Relaxed point defects in NdTaO4 (P2/c)

Each is one defect in a periodic cell, named by the atoms that it adds and removes. Nearby atoms may have rearranged, and its site needn't be the most stable one. Unless it was free, the lattice is the bulk crystal's, which may come from another functional.

O in place of one Ta atom (Nd12O49Ta11, charge -2, atomic moments summing to 0.9 μB), loosely relaxed in r2SCAN:
72
Lattice="5.8845 -5.6078 -5.3999 5.8845 5.6078 -5.3999 3.9791 0 10.7984" pbc="T T T"
O 10.156 -0.511 -8.707
Nd 11.247 -1.35 -6.757
Ta 8.676 1.753 -6.749
O 9.903 0.546 -6.008
O 7.19 -3.244 -5.661
O 9.781 -2.657 -5.576
O 7.328 2.481 -5.468
O 12.331 -0.562 -4.762
O 7.463 -0.335 -4.751
O 8.352 -1.103 -4.051
Nd 11.011 1.366 -4.062
Ta 8.351 3.856 -4.05
Nd 5.861 -4.23 -3.996
Nd 5.69 1.366 -4.04
O 4.373 -0.564 -3.339
O 9.234 -0.33 -3.347
O 4.083 2.432 -2.787
O 7.011 3.121 -2.769
O 4.089 -3.153 -2.662
O 9.376 2.484 -2.631
O 6.923 -2.657 -2.524
O 9.514 -3.241 -2.439
O 6.935 -5.207 -2.095
O 6.795 0.548 -2.091
O 12.036 0.531 -2.098
Ta 8.023 -3.831 -1.365
Nd 10.596 -1.395 -1.38
Ta 8.027 1.754 -1.353
Nd 5.457 -1.35 -1.344
Ta 2.797 1.775 -1.335
O 3.883 0.399 -0.605
O 9.216 0.498 -0.636
O 14.444 0.517 -0.558
O 11.946 2.445 -0.018
O 6.731 2.454 -0.038
O 6.736 -3.176 0.087
O 3.807 -2.487 0.068
O 9.056 -2.439 0.105
O 9.071 3.12 0.063
O 1.272 -0.529 0.606
O 6.547 -0.511 0.607
O 11.741 -0.54 0.551
Ta 12.973 -1.745 1.306
Nd 10.34 1.284 1.349
Nd 4.957 1.377 1.296
Ta 7.711 3.851 1.346
Ta 7.709 -1.745 1.392
O 3.663 -0.528 2.093
O 8.943 -0.541 2.145
O 8.865 5.093 2.129
O 11.625 -2.441 2.592
O 11.61 3.119 2.634
O 6.373 -2.44 2.694
O 8.736 2.448 2.717
O 6.4 3.162 2.659
O 8.726 -3.165 2.786
O 6.237 0.517 3.255
O 11.463 0.498 3.333
Ta 7.409 1.734 4.02
Nd 10.055 4.334 4.031
Ta 7.388 -3.874 4.077
Nd 10.087 -1.396 4.077
Nd 4.743 -1.274 4.067
O 8.644 0.531 4.795
O 3.307 0.457 4.892
O 6.071 2.442 5.312
O 8.397 -2.444 5.437
O 8.423 3.17 5.403
O 5.934 -0.514 5.969
Nd 4.455 1.316 6.748
Ta 7.086 -1.757 6.752
O 5.605 0.458 8.605

O in place of one Ta atom (Nd12O49Ta11, charge -4, atomic moments summing to 0.9 μB), loosely relaxed in r2SCAN:
72
Lattice="5.8845 -5.6078 -5.3999 5.8845 5.6078 -5.3999 3.9791 0 10.7984" pbc="T T T"
O 10.205 -0.538 -8.697
Ta 8.727 1.743 -6.751
O 9.929 0.529 -5.991
O 7.214 -3.313 -5.689
O 9.801 -2.646 -5.587
O 7.361 2.501 -5.512
O 7.526 -0.286 -4.957
O 12.357 -0.599 -4.758
O 6.498 -0.949 -4.322
Ta 8.393 3.894 -4.072
Nd 5.898 -4.233 -3.989
Nd 5.756 1.347 -4.04
Nd 10.983 1.332 -4.012
O 4.222 -0.524 -3.252
O 4.117 2.408 -2.802
O 7.084 3.076 -2.843
O 4.115 -3.177 -2.68
O 9.312 0.234 -2.721
O 9.492 2.696 -2.656
O 6.938 -2.667 -2.533
O 9.541 -3.197 -2.429
O 6.968 -5.221 -2.097
O 12.134 0.513 -2.106
O 6.725 0.583 -2.022
Ta 8.307 1.492 -1.535
Ta 8.053 -3.824 -1.362
Nd 5.484 -1.341 -1.366
Nd 10.528 -1.285 -1.425
Ta 2.83 1.754 -1.351
Nd 5.473 4.175 -1.357
O 3.886 0.379 -0.589
O 14.498 0.526 -0.558
O 9.085 0.37 -0.248
O 6.813 2.427 -0.047
O 11.958 2.389 -0.012
O 9.154 3.046 -0.002
O 6.774 -3.203 0.086
O 3.844 -2.481 0.05
O 9.09 -2.455 0.111
O 11.77 -0.562 0.543
O 6.501 -0.564 0.644
O 1.265 -0.524 0.586
Ta 13.004 -1.757 1.306
Nd 5.011 1.425 1.261
Ta 7.727 3.742 1.273
Ta 7.738 -1.745 1.396
Nd 10.368 1.285 1.398
O 8.939 5.008 2.033
O 3.648 -0.421 2.062
O 8.93 -0.576 2.242
O 11.662 -2.455 2.6
O 11.629 3.12 2.634
O 6.428 -2.442 2.719
O 8.746 2.422 2.71
O 6.421 3.174 2.675
O 8.762 -3.206 2.767
O 6.234 0.534 3.244
O 11.528 0.49 3.304
Nd 4.738 -1.25 4.028
Ta 7.403 1.741 4.028
Nd 10.059 4.334 3.999
Ta 7.424 -3.868 4.08
Nd 10.134 -1.418 4.103
O 8.631 0.545 4.804
O 3.329 0.458 4.866
O 8.382 -2.431 5.421
O 6.113 2.397 5.364
O 8.439 3.2 5.376
O 5.919 -0.538 5.936
Ta 7.071 -1.756 6.746
Nd 4.465 1.291 6.74
O 5.62 0.446 8.582

O in place of one Ta atom (Nd12O49Ta11, charge -6, atomic moments summing to 0.9 μB), loosely relaxed in r2SCAN:
72
Lattice="5.8845 -5.6078 -5.3999 5.8845 5.6078 -5.3999 3.9791 0 10.7984" pbc="T T T"
O 10.237 -0.599 -8.765
Ta 8.653 1.706 -6.615
O 10.125 0.512 -6.26
O 7.185 -3.373 -5.681
O 7.178 2.81 -5.693
O 9.778 -2.655 -5.597
O 12.308 -0.664 -4.769
O 7.013 -0.58 -4.768
O 8.381 1.191 -4.633
Nd 10.761 1.196 -4.104
Nd 5.933 1.286 -4.132
Ta 8.334 3.806 -4.107
Nd 5.849 -4.251 -3.946
O 4.333 -0.571 -3.331
O 4.108 2.365 -2.843
O 7.067 3.063 -2.819
O 4.067 -3.156 -2.643
O 9.491 2.638 -2.614
O 6.923 -2.692 -2.515
O 9.368 0.117 -2.542
O 9.521 -3.232 -2.406
O 6.977 -5.247 -2.078
O 12.107 0.491 -2.131
O 6.738 0.534 -2.016
Ta 8.317 1.423 -1.505
Nd 5.448 -1.369 -1.379
Ta 2.814 1.761 -1.365
Nd 5.466 4.141 -1.397
Ta 8.01 -3.838 -1.335
Nd 10.555 -1.354 -1.338
O 3.887 0.384 -0.628
O 14.46 0.529 -0.538
O 9.035 0.351 -0.14
O 3.848 -2.447 0.02
O 6.787 2.364 -0.018
O 11.951 2.355 0.005
O 9.13 3.021 0.005
O 6.745 -3.262 0.141
O 9.065 -2.488 0.133
O 11.759 -0.59 0.598
O 6.462 -0.604 0.659
O 1.272 -0.47 0.652
Ta 13.013 -1.819 1.304
Nd 4.956 1.375 1.274
Ta 7.686 3.692 1.268
Ta 7.7 -1.777 1.422
Nd 10.375 1.264 1.448
O 3.627 -0.505 2.033
O 8.9 4.976 1.992
O 8.904 -0.626 2.272
O 11.649 -2.473 2.626
O 11.595 3.09 2.608
O 8.72 -3.287 2.738
O 8.688 2.374 2.677
O 6.376 3.162 2.686
O 6.44 -2.401 2.801
O 6.172 0.531 3.244
O 11.477 0.463 3.376
Nd 4.699 -1.279 4.029
Ta 7.373 1.722 4.024
Nd 10.029 4.424 3.991
Ta 7.372 -3.897 4.06
Nd 10.126 -1.429 4.154
O 8.571 0.53 4.795
O 3.319 0.438 4.87
O 8.352 3.22 5.281
O 8.393 -2.465 5.444
O 6.067 2.363 5.376
O 5.916 -0.58 5.947
Nd 4.441 1.263 6.727
Ta 7.087 -1.798 6.77
O 5.642 0.428 8.544

Nd in place of one O atom (Nd13O47Ta12, charge +1, atomic moments summing to 1.5 μB), loosely relaxed in r2SCAN:
72
Lattice="5.8845 -5.6078 -5.3999 5.8845 5.6078 -5.3999 3.9791 0 10.7984" pbc="T T T"
O 10.154 -0.583 -8.65
Nd 11.355 -1.339 -6.75
Ta 8.722 1.676 -6.745
O 9.923 0.465 -5.986
O 7.345 2.453 -5.499
O 7.327 -3.085 -5.428
O 9.818 -2.518 -5.433
O 7.494 -0.38 -4.929
O 12.432 -0.548 -4.804
Nd 5.702 -4.604 -4.102
Ta 8.761 -1.617 -4.101
Nd 5.713 1.445 -4.06
Nd 11.063 1.333 -4.036
Ta 8.347 3.772 -4.035
Nd 5.948 -1.652 -3.802
O 4.044 -0.461 -3.162
O 9.714 -0.363 -3.159
O 6.988 3.105 -2.759
O 9.43 -3.013 -2.69
O 4.131 -3.143 -2.634
O 4.076 2.44 -2.648
O 9.335 2.425 -2.63
O 6.808 0.415 -2.168
O 6.852 -5.023 -2.097
O 12.115 0.54 -2.076
Ta 8.002 -3.715 -1.416
Ta 8.004 1.656 -1.361
Nd 10.734 -1.311 -1.292
Ta 2.706 1.748 -1.343
Nd 5.225 -1.227 -0.98
O 14.459 0.509 -0.68
O 9.179 0.465 -0.563
O 3.848 0.541 -0.475
O 6.703 -3.05 -0.07
O 6.701 2.397 -0.065
O 11.899 2.485 -0.062
O 9.036 3.114 0.029
O 3.798 -2.603 0.133
O 9.071 -2.432 0.068
O 1.29 -0.603 0.568
O 11.799 -0.522 0.632
O 6.56 -0.443 0.684
Nd 10.325 1.317 1.324
Ta 7.727 3.814 1.34
Ta 12.947 -1.809 1.358
Ta 7.75 -1.735 1.364
Nd 5.106 1.337 1.414
O 3.664 -0.573 2.045
O 8.916 -0.479 2.113
O 8.914 5.062 2.053
O 6.377 -2.454 2.638
O 11.589 -2.51 2.616
O 11.572 3.104 2.634
O 8.732 -3.1 2.737
O 6.4 3.121 2.663
O 8.743 2.435 2.756
O 11.519 0.496 3.22
O 6.236 0.49 3.327
Nd 10.104 -1.269 3.938
Ta 7.396 -3.807 4.043
Nd 4.709 -1.32 4.021
Nd 10.007 4.255 4.007
Ta 7.42 1.718 4.062
O 3.38 0.627 4.659
O 8.622 0.499 4.85
O 8.334 -2.441 5.44
O 6.09 2.439 5.363
O 8.425 3.153 5.451
O 5.789 -0.501 5.975
Nd 4.394 1.321 6.704
Ta 6.9 -1.748 6.751
O 5.497 0.52 8.711

Nd in place of one O atom (Nd13O47Ta12, charge +3), loosely relaxed in r2SCAN:
72
Lattice="5.8845 -5.6078 -5.3999 5.8845 5.6078 -5.3999 3.9791 0 10.7984" pbc="T T T"
O 10.101 -0.694 -8.524
Ta 8.692 1.621 -6.718
O 9.677 0.273 -5.787
O 7.352 2.401 -5.487
O 7.232 -3.123 -5.448
O 9.786 -2.565 -5.415
O 12.469 -0.515 -4.92
O 7.174 -0.459 -4.827
Nd 5.468 -4.848 -4.203
Ta 8.876 -1.324 -4.224
Nd 5.689 1.347 -4.054
Nd 11.124 1.378 -4.101
Ta 8.343 3.723 -4.018
Nd 6.136 -2.063 -3.589
O 4.299 -0.615 -3.238
O 9.719 -0.181 -3.086
O 9.447 -2.799 -2.689
O 6.969 3.064 -2.738
O 4.163 -3.304 -2.579
O 4.021 2.329 -2.627
O 9.341 2.439 -2.631
O 6.91 -4.183 -2.49
O 12.143 0.597 -2.153
O 6.813 0.354 -2.112
Ta 8.262 -3.583 -1.351
Ta 8.025 1.634 -1.353
Nd 10.815 -1.206 -1.3
Ta 2.634 1.733 -1.3
Nd 5.42 4.124 -1.302
Nd 5.137 -1.088 -0.951
O 14.47 0.484 -0.848
O 9.193 0.46 -0.526
O 3.76 0.51 -0.392
O 6.767 -2.894 -0.152
O 6.698 2.381 -0.06
O 11.984 2.502 -0.067
O 9.043 3.094 0.009
O 3.813 -2.62 0.114
O 9.156 -2.383 0.077
O 1.206 -0.688 0.615
O 11.881 -0.503 0.66
O 6.503 -0.383 0.711
Ta 7.737 -1.667 1.334
Nd 10.344 1.328 1.331
Ta 7.729 3.823 1.3
Ta 12.898 -1.897 1.379
Nd 5.061 1.39 1.453
O 8.942 5.043 2.004
O 3.612 -0.578 2.066
O 8.901 -0.431 2.102
O 11.539 -2.546 2.645
O 6.39 -2.409 2.612
O 11.656 3.089 2.626
O 6.408 3.176 2.638
O 8.731 -3.055 2.685
O 8.741 2.438 2.74
O 11.476 0.479 3.246
O 6.169 0.545 3.35
Ta 7.422 -3.77 3.979
Nd 4.73 -1.337 4.013
Nd 10.023 -1.263 3.952
Nd 10.029 4.178 3.957
Ta 7.409 1.742 4.053
O 3.315 0.574 4.682
O 8.561 0.495 4.831
O 6.069 2.45 5.374
O 8.465 -2.494 5.488
O 8.421 3.146 5.472
O 5.874 -0.51 5.983
Ta 6.975 -1.775 6.724
Nd 4.428 1.29 6.755
O 5.545 0.436 8.697

Nd in place of one O atom (Nd13O47Ta12, charge +5), loosely relaxed in r2SCAN:
72
Lattice="5.8845 -5.6078 -5.3999 5.8845 5.6078 -5.3999 3.9791 0 10.7984" pbc="T T T"
O 10.102 -0.682 -8.593
Ta 8.605 1.865 -6.851
O 9.791 0.402 -5.986
O 10.003 -2.393 -5.61
O 7.294 2.456 -5.552
O 7.567 -2.725 -5.352
Ta 8.923 -0.973 -5.01
O 12.557 -0.453 -4.915
O 7.107 -0.337 -4.843
O 7.065 4.938 -4.703
Nd 5.452 -4.71 -4.145
Nd 5.612 1.399 -4.103
Nd 11.093 1.391 -4.067
Ta 8.338 3.738 -4.001
O 9.639 -0.514 -3.422
Nd 6.562 -1.944 -3.332
O 4.51 -0.614 -3.208
O 6.998 2.923 -2.786
O 3.954 2.268 -2.747
O 4.291 -3.136 -2.558
O 8.83 -2.952 -2.553
O 9.346 2.349 -2.635
O 6.742 -4.792 -2.172
O 12.032 0.502 -2.152
O 6.897 0.204 -2.14
Nd 5.744 4.285 -1.469
Ta 8.012 1.581 -1.362
Nd 10.602 -1.349 -1.336
Ta 2.707 1.836 -1.338
Ta 8.074 -3.929 -1.142
Nd 5.064 -1.033 -0.88
O 14.385 0.398 -0.728
O 9.212 0.403 -0.576
O 3.738 0.629 -0.33
O 6.632 -2.894 -0.182
O 6.726 2.385 -0.096
O 12.158 2.491 -0.023
O 9.081 3.059 0.037
O 3.749 -2.623 0.103
O 9.052 -2.565 0.174
O 11.778 -0.504 0.56
O 6.476 -0.362 0.745
Ta 12.845 -1.829 1.322
Ta 7.69 -1.693 1.347
Nd 10.334 1.309 1.297
Ta 7.757 3.81 1.317
Nd 4.993 1.464 1.496
O 3.624 -0.611 2.114
O 8.881 -0.454 2.067
O 8.929 5.048 2.063
O 6.356 -2.481 2.594
O 11.736 3.141 2.643
O 6.343 3.171 2.605
O 11.537 -2.441 2.662
O 8.718 2.447 2.732
O 8.699 -3.086 2.79
O 11.53 0.503 3.272
O 6.116 0.562 3.342
Ta 7.357 -3.921 3.965
Nd 9.906 -1.268 3.954
Ta 7.365 1.766 4.038
Nd 9.985 4.219 4.008
Nd 4.804 -1.359 4.072
O 3.422 0.428 4.827
O 8.503 0.49 4.805
O 6.005 2.474 5.345
O 8.366 3.133 5.431
O 8.74 -2.49 5.697
O 6.024 -0.516 6.054
Ta 7.188 -1.758 6.747
Nd 4.468 1.283 6.813
O 5.474 0.568 8.862

Nd in place of one O atom (Nd13O47Ta12, charge -1), loosely relaxed in r2SCAN:
72
Lattice="5.8845 -5.6078 -5.3999 5.8845 5.6078 -5.3999 3.9791 0 10.7984" pbc="T T T"
O 10.138 -0.568 -8.671
Nd 11.301 -1.338 -6.741
Ta 8.703 1.703 -6.75
O 9.944 0.509 -6.028
O 7.315 -3.081 -5.461
O 7.337 2.471 -5.491
O 9.758 -2.5 -5.393
O 7.477 -0.349 -4.945
O 12.414 -0.554 -4.793
Nd 5.734 -4.615 -4.115
Ta 8.606 -1.723 -4.016
Nd 11.021 1.312 -4.036
Nd 5.726 1.405 -4.041
Ta 8.356 3.786 -4.018
Nd 5.905 -1.679 -3.818
O 9.644 -0.397 -3.198
O 4.054 -0.345 -3.089
O 6.983 3.124 -2.755
O 4.152 -3.126 -2.633
O 9.501 -3.038 -2.636
O 9.343 2.435 -2.623
O 4.098 2.485 -2.629
O 6.8 -5.078 -2.082
O 6.828 0.434 -2.142
O 12.084 0.52 -2.093
Ta 7.944 -3.709 -1.472
Ta 8.01 1.681 -1.356
Ta 2.718 1.75 -1.362
Nd 10.683 -1.313 -1.32
Nd 5.254 -1.216 -0.975
O 14.444 0.479 -0.69
O 9.183 0.48 -0.559
O 3.861 0.566 -0.457
O 6.687 -3.071 -0.059
O 6.695 2.411 -0.056
O 11.902 2.461 -0.065
O 9.04 3.121 0.039
O 3.793 -2.584 0.141
O 9.078 -2.439 0.084
O 1.333 -0.586 0.547
O 11.786 -0.525 0.613
O 6.564 -0.446 0.704
Ta 12.944 -1.803 1.336
Nd 10.35 1.327 1.324
Ta 7.719 3.82 1.339
Ta 7.761 -1.758 1.363
Nd 5.095 1.348 1.419
O 3.669 -0.565 2.073
O 8.923 -0.495 2.116
O 8.917 5.056 2.053
O 6.37 -2.463 2.642
O 11.593 -2.522 2.585
O 8.723 -3.141 2.703
O 6.418 3.127 2.669
O 11.616 3.108 2.652
O 8.757 2.431 2.753
O 11.526 0.498 3.208
O 6.248 0.497 3.319
Ta 7.387 -3.827 4.026
Nd 10.13 -1.281 3.957
Nd 10.032 4.25 3.999
Nd 4.741 -1.299 4.066
Ta 7.433 1.719 4.063
O 3.373 0.618 4.653
O 8.635 0.498 4.839
O 8.331 -2.467 5.348
O 6.091 2.444 5.343
O 8.433 3.146 5.447
O 5.876 -0.492 5.98
Nd 4.403 1.297 6.665
Ta 7.037 -1.752 6.775
O 5.47 0.535 8.726

Nd in place of one O atom (Nd13O47Ta12, charge -3), loosely relaxed in r2SCAN:
72
Lattice="5.8845 -5.6078 -5.3999 5.8845 5.6078 -5.3999 3.9791 0 10.7984" pbc="T T T"
O 10.102 -0.53 -8.631
Ta 8.725 1.702 -6.715
O 9.86 0.499 -5.785
O 7.154 -3.271 -5.65
O 9.518 -2.583 -5.492
O 7.349 2.433 -5.47
O 12.662 -0.5 -4.938
O 6.858 -0.732 -4.636
Nd 5.703 -4.36 -4.082
Nd 5.772 1.258 -4.08
Ta 8.32 3.914 -4.08
Nd 10.595 -1.134 -3.987
Nd 10.94 1.769 -4.011
Ta 7.916 -2.206 -3.937
O 4.247 -0.548 -3.314
O 4.098 2.398 -2.762
O 7.028 3.123 -2.843
O 9.614 -2.989 -2.708
O 4.151 -3.197 -2.62
O 9.42 2.732 -2.582
O 12.01 0.517 -2.237
O 6.697 -5.077 -2.053
O 7.549 -1.812 -2.068
O 6.622 0.677 -1.987
Ta 8.004 -3.776 -1.53
Nd 5.487 4.245 -1.485
Nd 5.443 -1.285 -1.379
Ta 2.774 1.718 -1.411
Ta 8.131 1.676 -1.44
Nd 10.544 -1.329 -1.094
O 14.404 0.442 -0.659
O 3.935 0.444 -0.649
O 9.181 0.479 -0.475
O 6.769 2.479 -0.063
O 6.707 -3.11 -0.038
O 3.748 -2.371 -0.008
O 11.93 2.368 -0.043
O 9.173 3.086 0.039
O 9.077 -2.537 0.155
O 1.211 -0.526 0.545
O 6.522 -0.528 0.636
O 11.839 -0.491 0.641
Nd 5.081 1.298 1.238
Ta 7.727 -1.774 1.346
Ta 12.987 -1.806 1.346
Ta 7.843 3.802 1.276
Nd 10.384 1.292 1.403
O 3.587 -0.406 2.036
O 8.95 -0.554 2.098
O 9.015 5.054 2.054
O 11.607 -2.487 2.602
O 11.648 3.084 2.642
O 8.705 -3.207 2.746
O 8.799 2.438 2.738
O 6.497 3.292 2.689
O 6.432 -2.366 2.752
O 6.208 0.593 3.236
O 11.477 0.469 3.381
Ta 7.335 -3.916 4.02
Nd 4.743 -1.192 4.032
Ta 7.399 1.796 4.016
Nd 10.047 4.268 3.999
Nd 10 -1.38 4.069
O 3.438 0.59 4.656
O 8.557 0.528 4.763
O 8.364 -2.503 5.427
O 6.079 2.447 5.363
O 8.437 3.165 5.421
O 5.903 -0.564 5.972
Ta 7.078 -1.797 6.739
Nd 4.415 1.29 6.704
O 5.572 0.444 8.618

Nd in place of one O atom (Nd13O47Ta12, charge +4, atomic moments summing to 0.8 μB), loosely relaxed in r2SCAN:
72
Lattice="5.8845 -5.6078 -5.3999 5.8845 5.6078 -5.3999 3.9791 0 10.7984" pbc="T T T"
O 10.124 -0.618 -8.616
Ta 8.63 1.729 -6.786
O 9.65 0.278 -5.852
O 9.979 -2.491 -5.518
O 7.31 2.454 -5.541
O 7.479 -2.864 -5.361
O 9.653 2.952 -5.262
O 12.508 -0.497 -4.891
O 7.123 -0.311 -4.94
Ta 8.909 -1.162 -4.656
Nd 5.543 -4.672 -4.151
Nd 5.634 1.402 -4.109
Nd 11.105 1.367 -4.059
Ta 8.333 3.732 -4.004
Nd 6.482 -1.849 -3.418
O 4.423 -0.599 -3.218
O 9.774 -0.395 -3.25
O 6.982 2.974 -2.771
O 8.781 -2.859 -2.718
O 4.01 2.351 -2.703
O 9.344 2.383 -2.62
O 4.247 -3.205 -2.521
O 6.875 0.25 -2.165
O 6.771 -4.872 -2.14
O 12.109 0.539 -2.12
Ta 8.01 1.598 -1.365
Nd 5.614 4.257 -1.428
Ta 8.081 -3.861 -1.252
Nd 10.672 -1.306 -1.297
Ta 2.707 1.827 -1.333
Nd 5.046 -1.105 -0.912
O 14.443 0.441 -0.723
O 9.195 0.422 -0.559
O 3.746 0.574 -0.377
O 6.658 -2.928 -0.198
O 6.727 2.367 -0.079
O 12.097 2.507 -0.034
O 9.066 3.086 0.023
O 9.064 -2.518 0.114
O 11.805 -0.491 0.585
O 1.206 -0.663 0.656
O 6.471 -0.394 0.704
Ta 12.89 -1.813 1.339
Ta 7.709 -1.691 1.329
Nd 10.335 1.336 1.298
Ta 7.745 3.81 1.318
Nd 5.031 1.41 1.453
O 8.935 5.051 2.037
O 3.633 -0.604 2.084
O 8.876 -0.445 2.063
O 6.378 -2.459 2.597
O 11.558 -2.453 2.65
O 6.337 3.155 2.614
O 8.717 2.455 2.733
O 11.722 3.117 2.659
O 8.723 -3.074 2.755
O 11.484 0.508 3.209
O 6.138 0.55 3.336
Nd 9.957 -1.247 3.944
Ta 7.409 -3.862 3.997
Nd 4.786 -1.352 4.048
Ta 7.369 1.765 4.038
Nd 10.014 4.223 3.993
O 3.44 0.519 4.74
O 8.512 0.499 4.804
O 6.034 2.477 5.359
O 8.387 3.15 5.434
O 8.653 -2.495 5.653
O 5.969 -0.519 6.041
Ta 7.109 -1.77 6.756
Nd 4.457 1.301 6.783
O 5.508 0.555 8.8

Nd in place of one O atom (Nd13O47Ta12, charge -2, atomic moments summing to 0.8 μB), loosely relaxed in r2SCAN:
72
Lattice="5.8845 -5.6078 -5.3999 5.8845 5.6078 -5.3999 3.9791 0 10.7984" pbc="T T T"
O 10.12 -0.543 -8.639
Ta 8.719 1.704 -6.718
O 9.859 0.5 -5.807
O 7.157 -3.268 -5.661
O 9.515 -2.594 -5.485
O 7.358 2.439 -5.475
O 12.637 -0.482 -4.922
O 6.856 -0.73 -4.643
Nd 5.708 -4.366 -4.078
Nd 5.77 1.256 -4.077
Ta 8.334 3.908 -4.082
Nd 10.579 -1.16 -3.972
Nd 10.969 1.742 -4.011
Ta 7.909 -2.201 -3.95
O 4.247 -0.546 -3.314
O 4.099 2.4 -2.752
O 7.03 3.13 -2.843
O 9.618 -2.985 -2.705
O 4.146 -3.196 -2.618
O 9.422 2.708 -2.588
O 12.014 0.527 -2.207
O 7.539 -1.819 -2.083
O 6.698 -5.08 -2.046
O 6.623 0.68 -1.982
Ta 8.007 -3.78 -1.527
Nd 5.503 4.244 -1.485
Nd 5.438 -1.289 -1.383
Ta 2.767 1.711 -1.42
Ta 8.118 1.689 -1.428
Nd 10.543 -1.313 -1.08
O 14.4 0.439 -0.65
O 3.919 0.44 -0.644
O 9.17 0.486 -0.477
O 6.758 2.497 -0.062
O 6.715 -3.115 -0.041
O 3.775 -2.397 0.013
O 11.929 2.379 -0.045
O 9.16 3.1 0.037
O 9.083 -2.529 0.152
O 1.233 -0.526 0.547
O 6.513 -0.535 0.631
O 11.823 -0.497 0.658
Nd 5.088 1.272 1.232
Ta 7.732 -1.766 1.347
Ta 12.988 -1.808 1.348
Ta 7.841 3.821 1.282
Nd 10.38 1.305 1.401
O 3.611 -0.424 2.037
O 8.941 -0.542 2.097
O 9.007 5.066 2.06
O 11.608 -2.498 2.596
O 11.646 3.084 2.644
O 8.702 -3.195 2.749
O 6.419 -2.37 2.728
O 8.78 2.448 2.732
O 6.484 3.293 2.674
O 6.218 0.596 3.229
O 11.491 0.469 3.373
Ta 7.35 -3.907 4.032
Nd 4.75 -1.204 4.036
Ta 7.403 1.791 4.021
Nd 10.046 4.271 4.005
Nd 10.002 -1.379 4.063
O 3.432 0.587 4.651
O 8.555 0.526 4.763
O 8.366 -2.503 5.427
O 6.078 2.457 5.351
O 8.437 3.158 5.423
O 5.905 -0.556 5.97
Ta 7.076 -1.792 6.737
Nd 4.416 1.292 6.698
O 5.574 0.44 8.613

Nd in place of one Ta atom (Nd13O48Ta11, charge -1, atomic moments summing to 0.8 μB), loosely relaxed in r2SCAN:
72
Lattice="5.8845 -5.6078 -5.3999 5.8845 5.6078 -5.3999 3.9791 0 10.7984" pbc="T T T"
O 10.189 -0.516 -8.667
Nd 11.312 -1.359 -6.757
Ta 8.659 1.708 -6.719
O 9.778 0.439 -5.889
O 7.262 -3.171 -5.583
O 9.801 -2.614 -5.472
O 7.319 2.504 -5.484
O 6.924 -0.25 -5.044
O 12.41 -0.539 -4.814
Nd 5.653 1.365 -4.093
Nd 5.776 -4.286 -4.01
Nd 8.352 -1.559 -4.05
Nd 11.046 1.365 -4.004
Ta 8.35 3.848 -4.049
O 4.291 -0.539 -3.285
O 9.777 -0.25 -3.053
O 7.004 3.102 -2.787
O 4.082 2.459 -2.696
O 4.086 -3.196 -2.609
O 6.901 -2.613 -2.627
O 9.381 2.506 -2.614
O 9.439 -3.17 -2.516
O 6.921 0.44 -2.21
O 6.896 -5.172 -2.088
O 12.189 0.522 -2.074
Ta 2.784 1.749 -1.356
Ta 8.042 1.708 -1.38
Ta 8.033 -3.859 -1.344
Nd 5.39 -1.359 -1.343
Nd 10.711 -1.328 -1.29
O 3.921 0.435 -0.612
O 9.21 0.51 -0.554
O 14.515 0.544 -0.57
O 6.73 2.411 -0.091
O 6.735 -3.151 -0.002
O 11.946 2.471 -0.043
O 3.811 -2.505 0.087
O 9.067 -2.451 0.086
O 9.062 3.145 0.053
O 1.287 -0.515 0.603
O 6.513 -0.516 0.567
O 11.801 -0.482 0.621
Ta 7.705 -1.74 1.343
Nd 5.04 1.321 1.311
Ta 7.734 3.859 1.341
Ta 12.975 -1.74 1.358
Nd 10.339 1.353 1.35
O 3.647 -0.517 2.098
O 8.879 -0.482 2.079
O 8.897 5.095 2.112
O 11.613 -2.452 2.614
O 11.616 3.144 2.646
O 6.379 3.157 2.62
O 8.725 -3.143 2.74
O 6.393 -2.421 2.678
O 8.734 2.472 2.744
O 6.164 0.544 3.27
O 11.469 0.509 3.255
Nd 9.97 -1.328 3.99
Ta 7.357 1.773 4.016
Nd 10.04 4.314 4.042
Ta 7.439 -3.835 4.083
Nd 4.757 -1.293 4.058
O 8.491 0.522 4.774
O 3.327 0.49 4.851
O 6.072 2.463 5.361
O 8.402 3.188 5.421
O 8.416 -2.449 5.479
O 5.9 -0.513 5.988
Nd 4.455 1.324 6.75
Ta 7.061 -1.75 6.76
O 5.584 0.49 8.648
